Relaxed point defects in Hg2CdTe2S (Cmc21)

Each is one defect in a periodic cell, named by the atoms that it adds and removes. Nearby atoms may have rearranged, and its site needn't be the most stable one. Unless it was free, the lattice is the bulk crystal's, which may come from another functional.

One interstitial Cu atom (Cd8CuHg16S8Te16), relaxed in r2SCAN+rVV10 with the lattice free:
49
Lattice="0.0007 -7.6974 7.3034 -0.0005 -0.0121 -14.6193 13.4598 15.3952 -14.6067" pbc="T T T"
Cd 13.458 12.656 -22.258
Hg 11.101 9.194 -22.045
Cu 13.458 8.134 -21.203
Cd 6.73 6.66 -18.521
Hg 11.313 6.306 -18.219
Te 4.577 5.141 -17.457
Te 8.885 5.143 -17.459
Te 11.303 9.004 -17.394
Cd 6.733 1.109 -14.932
Hg 2.356 1.503 -14.744
Hg 4.618 5.254 -14.634
Hg 8.84 5.258 -14.637
Hg 11.291 9.022 -14.535
Te 11.289 6.322 -13.761
S 6.729 6.499 -13.805
Te 4.637 2.57 -13.687
Te 8.825 2.574 -13.687
Cd 6.731 6.612 -11.272
Hg 2.15 -1.396 -10.916
Hg 11.294 6.242 -10.915
Hg 4.588 2.477 -10.799
Hg 8.867 2.478 -10.799
S 0 -2.641 -10.163
Te 11.278 9.003 -10.198
S 6.728 1.228 -10.092
Te 2.154 1.304 -10.088
Te 4.597 5.19 -10.058
Te 8.866 5.19 -10.057
Cd 6.728 1.121 -7.545
Hg 2.173 1.324 -7.228
Hg 8.905 5.428 -7.172
S 0.002 -5.032 -6.463
Te 2.171 -1.377 -6.458
Te 4.549 2.619 -6.521
Te 8.912 2.613 -6.521
Te 11.501 6.41 -6.455
S 6.732 6.57 -6.436
Cd 0.001 -4.946 -3.926
Hg 4.636 2.443 -3.716
Hg 8.824 2.445 -3.715
Hg 2.17 -1.458 -3.613
S 0.002 -2.648 -2.86
Te 2.181 1.305 -2.896
S 6.73 1.209 -2.845
Cd 0.002 -2.985 -0.367
Hg 4.557 -2.26 0.129
S 0.002 -5.178 0.84
Te 1.96 -1.284 0.849
Cd 0 -4.905 3.363
